Relaxed structures: AgAlO2

In AgAlO2, a fraction x of the Ag atoms was replaced by Cu. Every composition used one cell of 8 atoms with 2 of these sites, and the atoms and the lattice relaxed.

AgAlO2 (I-42d), relaxed in BLYP (VASP):
{"group": "I-42d", "cell": {"a": 5.067, "c": 8.433}, "sites": [["Ag", "4a", 0, 0, 0], ["Al", "4b", 0, 0, 0.5], ["O", "8d", 0.1375, 0.75, 0.625]]}

AgAlO2 (I-42d), relaxed in vdW-DF2 (VASP):
{"group": "I-42d", "cell": {"a": 5.117, "c": 8.383}, "sites": [["Ag", "4a", 0, 0, 0], ["Al", "4b", 0, 0, 0.5], ["O", "8d", 0.135, 0.75, 0.625]]}

CuAgAl2O4 (I-4), unstable to distortion according to a learned potential, relaxed in PBEsol (our DFT code):
{"group": "I-4", "cell": {"a": 4.725, "c": 8.372}, "sites": [["Ag", "2a", 0, 0, 0], ["Al", "2b", 0, 0, 0.5], ["Al", "2d", 0, 0.5, 0.75], ["Cu", "2c", 0, 0.5, 0.25], ["O", "8g", 0.1697, 0.7652, 0.6342]]}

CuAgAl2O4 (I-4), unstable to distortion according to a learned potential, relaxed in BLYP (VASP):
{"group": "I-4", "cell": {"a": 4.88, "c": 8.502}, "sites": [["Ag", "2a", 0, 0, 0], ["Al", "2b", 0, 0, 0.5], ["Al", "2d", 0, 0.5, 0.75], ["Cu", "2c", 0, 0.5, 0.25], ["O", "8g", 0.1574, 0.7615, 0.6322]]}

CuAgAl2O4 (I-4), unstable to distortion according to a learned potential, relaxed in vdW-DF2 (VASP):
{"group": "I-4", "cell": {"a": 4.927, "c": 8.484}, "sites": [["Ag", "2a", 0, 0, 0], ["Al", "2b", 0, 0, 0.5], ["Al", "2d", 0, 0.5, 0.75], ["Cu", "2c", 0, 0.5, 0.25], ["O", "8g", 0.1543, 0.761, 0.632]]}

CuAgAl2O4 (I-4), unstable to distortion according to a learned potential, relaxed in r2SCAN+D3(BJ)-ATM (our DFT code):
{"group": "I-4", "cell": {"a": 4.764, "c": 8.253}, "sites": [["Ag", "2a", 0, 0, 0], ["Al", "2b", 0, 0, 0.5], ["Al", "2d", 0, 0.5, 0.75], ["Cu", "2c", 0, 0.5, 0.25], ["O", "8g", 0.1642, 0.764, 0.6338]]}

CuAgAl2O4 (I-4), unstable to distortion according to a learned potential, relaxed in HISS (our DFT code):
{"group": "I-4", "cell": {"a": 4.779, "c": 8.254}, "sites": [["Ag", "2a", 0, 0, 0], ["Al", "2b", 0, 0, 0.5], ["Al", "2d", 0, 0.5, 0.75], ["Cu", "2c", 0, 0.5, 0.25], ["O", "8g", 0.1607, 0.7612, 0.632]]}

CuAgAl2O4 (I-4), unstable to distortion according to a learned potential, relaxed in HSE06 (our DFT code):
{"group": "I-4", "cell": {"a": 4.796, "c": 8.291}, "sites": [["Ag", "2a", 0, 0, 0], ["Al", "2b", 0, 0, 0.5], ["Al", "2d", 0, 0.5, 0.75], ["Cu", "2c", 0, 0.5, 0.25], ["O", "8g", 0.1608, 0.7615, 0.6322]]}

CuAlO2 (I-42d), unstable to distortion according to a learned potential, relaxed in BLYP (VASP):
{"group": "I-42d", "cell": {"a": 4.665, "c": 8.602}, "sites": [["Al", "4b", 0, 0, 0.5], ["Cu", "4a", 0, 0, 0], ["O", "8d", 0.1788, 0.75, 0.625]]}

CuAlO2 (I-42d), unstable to distortion according to a learned potential, relaxed in vdW-DF2 (VASP):
{"group": "I-42d", "cell": {"a": 4.714, "c": 8.601}, "sites": [["Al", "4b", 0, 0, 0.5], ["Cu", "4a", 0, 0, 0], ["O", "8d", 0.1751, 0.75, 0.625]]}

CuAlO2 (I-42d), unstable to distortion according to a learned potential, relaxed in HSE06 (our DFT code):
{"group": "I-42d", "cell": {"a": 4.581, "c": 8.42}, "sites": [["Al", "4b", 0, 0, 0.5], ["Cu", "4a", 0, 0, 0], ["O", "8d", 0.1815, 0.75, 0.625]]}
